Relaxed surfaces of BeO (Pa-3)

Miller indices refer to the conventional cell with roughly a = 4.7 Å. A slab's termination, or an adsorbate's site, needn't be the most stable one. Unless it was free, the lattice is the bulk crystal's, which may come from another functional.

A (210) slab (40 Be and 40 O atoms), relaxed in r2SCAN with the first 32 atoms held:
80
Lattice="4.7616 0 0 0 10.6472 0 0 0 24.0084" pbc="T T F"
O 4.044 4.58 9.977
O 3.098 9.903 9.977
O 4.044 2.027 10.196
O 3.098 7.351 10.196
Be 3.152 3.224 10.594
Be 3.99 8.547 10.594
Be 3.152 0.72 10.91
Be 3.99 6.043 10.91
Be 0.772 2.475 10.969
Be 1.609 7.798 10.969
Be 1.609 5.294 11.285
Be 0.772 10.618 11.285
O 1.664 1.167 11.683
O 0.717 6.491 11.683
O 0.717 3.938 11.902
O 1.664 9.262 11.902
O 4.044 0.321 12.107
O 3.098 5.644 12.107
O 3.098 3.092 12.325
O 4.044 8.415 12.325
Be 3.99 4.288 12.724
Be 3.152 9.612 12.724
Be 3.99 1.784 13.04
Be 3.152 7.108 13.04
Be 1.609 3.539 13.098
Be 0.772 8.863 13.098
Be 1.609 1.035 13.414
Be 0.772 6.359 13.414
O 0.717 2.232 13.813
O 1.664 7.556 13.813
O 1.664 5.003 14.031
O 0.717 10.326 14.031
O 3.185 0.47 6.988
O 3.958 5.793 6.988
Be 3.937 1.758 7.168
Be 3.205 7.081 7.168
Be 1.668 0.395 7.293
O 3.141 3.048 7.344
Be 0.713 5.719 7.293
O 4.002 8.371 7.344
O 0.716 1.609 7.575
Be 3.932 4.329 7.565
O 1.665 6.933 7.575
Be 3.21 9.653 7.565
O 0.765 4.216 7.677
O 1.615 9.54 7.677
Be 1.693 2.96 7.937
Be 0.688 8.284 7.937
Be 0.391 1.436 9.213
Be 1.99 6.759 9.213
Be 0.689 4.315 9.396
Be 1.692 9.639 9.396
O 1.578 2.862 9.644
O 0.803 8.186 9.644
O 0.729 0.091 9.726
O 1.652 5.415 9.726
O 4.032 4.168 14.282
O 3.11 9.491 14.282
O 3.183 1.397 14.365
O 3.959 6.72 14.365
Be 3.07 5.268 14.613
Be 4.073 10.591 14.613
Be 4.371 2.823 14.796
Be 2.771 8.147 14.796
Be 3.069 1.298 16.072
Be 4.073 6.622 16.072
O 3.996 0.042 16.331
O 3.146 5.366 16.331
O 4.046 2.65 16.433
Be 1.552 5.253 16.443
O 3.097 7.973 16.433
Be 0.829 10.577 16.443
O 1.621 1.211 16.665
Be 3.093 3.864 16.716
O 0.76 6.535 16.665
Be 4.049 9.187 16.716
Be 0.824 2.501 16.841
Be 1.556 7.825 16.841
O 1.577 3.789 17.021
O 0.804 9.113 17.021

A (210) slab (40 Be and 40 O atoms), relaxed in r2SCAN with the first 28 atoms held:
80
Lattice="4.7616 0 0 0 10.6472 0 0 0 24.2721" pbc="T T F"
Be 1.609 3.165 10.352
Be 0.772 8.488 10.352
O 0.717 4.361 10.751
O 1.664 9.685 10.751
O 0.717 1.809 10.969
O 1.664 7.132 10.969
O 3.098 3.515 11.174
O 4.044 8.839 11.174
O 3.098 0.962 11.392
O 4.044 6.286 11.392
Be 3.99 2.159 11.791
Be 3.152 7.482 11.791
Be 3.152 4.978 12.107
Be 3.99 10.302 12.107
Be 1.609 1.41 12.165
Be 0.772 6.733 12.165
Be 0.772 4.229 12.481
Be 1.609 9.553 12.481
O 0.717 0.102 12.88
O 1.664 5.426 12.88
O 1.664 2.873 13.098
O 0.717 8.197 13.098
O 4.044 4.58 13.303
O 3.098 9.903 13.303
O 4.044 2.027 13.522
O 3.098 7.351 13.522
Be 3.152 3.224 13.92
Be 3.99 8.547 13.92
O 0.604 0.504 6.92
O 1.777 5.827 6.92
Be 0.948 4.46 6.963
Be 1.433 9.783 6.963
O 4.158 4.449 7.055
O 2.985 9.773 7.055
O 1.818 3.137 7.244
O 0.563 8.461 7.244
Be 4.094 0.045 7.639
Be 3.351 3.24 7.63
Be 3.049 5.368 7.639
Be 3.791 8.564 7.63
Be 1.32 1.692 7.655
Be 1.061 7.015 7.655
O 3.952 2.668 8.934
O 3.191 7.991 8.934
O 1.906 1.182 8.983
O 0.475 6.506 8.983
O 2.936 5.28 9.257
O 4.206 10.604 9.257
Be 3.319 1.278 9.632
Be 3.824 6.602 9.632
Be 3.972 3.971 9.94
Be 3.17 9.294 9.94
Be 0.921 0.467 9.969
Be 1.46 5.79 9.969
Be 3.302 0.598 14.303
Be 0.789 2.418 14.332
Be 3.84 5.922 14.303
Be 1.591 7.741 14.332
Be 1.443 5.11 14.64
Be 0.938 10.434 14.64
O 1.826 1.108 15.015
O 0.555 6.432 15.015
O 0.81 3.721 15.338
O 2.855 5.206 15.289
O 1.571 9.044 15.338
O 4.287 10.53 15.289
Be 1.713 1.02 16.633
Be 1.411 3.148 16.642
Be 3.442 4.697 16.617
Be 0.668 6.344 16.633
Be 0.97 8.472 16.642
Be 3.701 10.02 16.617
O 2.944 3.251 17.028
O 4.198 8.575 17.028
O 0.604 1.939 17.217
O 1.777 7.263 17.217
Be 3.814 1.929 17.309
Be 3.328 7.252 17.309
O 2.985 0.561 17.352
O 4.158 5.885 17.352

A (110) slab (32 Be and 32 O atoms), relaxed in r2SCAN with the first 24 atoms held:
64
Lattice="4.7616 0 0 0 6.7339 0 0 0 26.8878" pbc="T T F"
O 0.717 0 11.091
Be 3.152 3.367 11.168
Be 3.99 0.592 11.76
Be 0.772 2.775 11.76
O 1.664 4.036 11.76
O 3.098 6.065 11.76
Be 1.609 0 12.353
O 4.044 3.367 12.43
O 1.664 1.683 12.775
Be 3.99 5.05 12.852
O 4.044 1.014 13.444
Be 3.152 2.276 13.444
Be 1.609 4.458 13.444
O 0.717 5.72 13.444
Be 0.772 1.683 14.036
O 3.098 5.05 14.113
Be 3.152 0 14.535
O 0.717 3.367 14.458
O 1.664 0.669 15.127
O 3.098 2.698 15.127
Be 3.99 3.959 15.127
Be 0.772 6.142 15.127
Be 1.609 3.367 15.72
O 4.044 0 15.797
O 3.903 0.781 6.578
Be 0.693 0.836 6.704
O 1.544 6.351 7.022
Be 4.023 2.188 7.119
O 0.809 2.385 7.11
Be 3.101 6.418 7.354
O 3.983 5.078 7.575
Be 0.741 5.248 7.688
O 3.163 2.63 8.349
Be 1.479 2.789 8.446
Be 3.282 4.194 8.609
O 1.562 4.472 8.91
O 3.01 0.165 9.215
Be 3.875 1.635 9.45
O 0.747 2.073 9.741
Be 1.774 0.937 10.138
O 3.977 4.407 10.115
Be 3.383 5.832 10.242
Be 0.832 4.672 10.321
O 3.167 1.789 10.849
O 1.595 4.945 16.038
Be 1.379 0.902 16.645
Be 3.93 2.062 16.567
Be 2.988 5.797 16.749
O 0.784 2.327 16.773
O 4.015 4.661 17.147
Be 0.887 5.098 17.438
O 1.751 6.568 17.673
O 3.199 2.262 17.978
Be 1.48 2.54 18.279
Be 3.282 3.945 18.441
O 1.598 4.104 18.538
Be 4.021 1.486 19.2
O 0.779 1.655 19.312
Be 1.661 0.316 19.534
O 3.953 4.349 19.778
Be 0.738 4.546 19.768
O 3.218 0.383 19.866
Be 4.069 5.898 20.184
O 0.859 5.953 20.31

A (111) slab (32 Be and 32 O atoms), relaxed in r2SCAN:
64
Lattice="6.7339 0 0 3.3669 5.8317 0 0 0 24.3405" pbc="T T F"
Be 0 0 6.854
O 7.422 1.4 7.099
O 4.236 4.536 7.099
O 8.544 5.727 7.099
O 3.367 1.944 7.591
Be 2.038 1.193 7.78
Be 4.682 1.169 7.78
Be 3.381 3.471 7.78
O 6.734 3.888 8.06
Be 6.855 2.29 8.29
Be 5.289 4.582 8.29
Be 8.057 4.792 8.29
O 1.775 0.212 8.99
O 5.662 1.431 8.99
O 2.663 4.188 8.99
Be 0 0 9.391
Be 6.734 3.888 9.71
O 7.634 2.535 9.887
O 5.112 3.784 9.887
O 7.455 5.344 9.887
Be 2.849 0.38 10.252
Be 4.981 2.277 10.252
Be 2.271 3.175 10.252
O 3.367 1.944 10.53
O 0 0 10.912
Be 7.309 1.617 11.273
Be 4.48 4.525 11.273
Be 8.413 5.521 11.273
O 6.065 2.345 11.817
O 8.405 4.08 11.817
O 5.732 5.239 11.817
Be 3.367 1.944 12.12
Be 6.734 3.888 12.22
O 4.369 0.593 12.523
O 1.696 1.752 12.523
O 4.036 3.487 12.523
Be 1.688 0.311 13.067
Be 5.621 1.306 13.067
Be 2.792 4.214 13.067
O 0 0 13.429
O 6.734 3.888 13.81
Be 7.83 2.657 14.088
Be 5.12 3.554 14.088
Be 7.252 5.452 14.088
O 2.646 0.488 14.454
O 4.988 2.048 14.454
O 2.466 3.296 14.454
Be 3.367 1.944 14.63
Be 0 0 14.95
O 7.438 1.644 15.351
O 4.438 4.4 15.351
O 8.325 5.62 15.351
Be 2.044 1.04 16.05
Be 4.812 1.25 16.05
Be 3.245 3.542 16.05
O 3.367 1.944 16.28
Be 6.72 2.361 16.56
Be 8.063 4.639 16.56
Be 5.419 4.663 16.56
O 6.734 3.888 16.75
O 1.557 0.104 17.241
O 5.865 1.296 17.241
O 2.679 4.431 17.241
Be 0 0 17.487
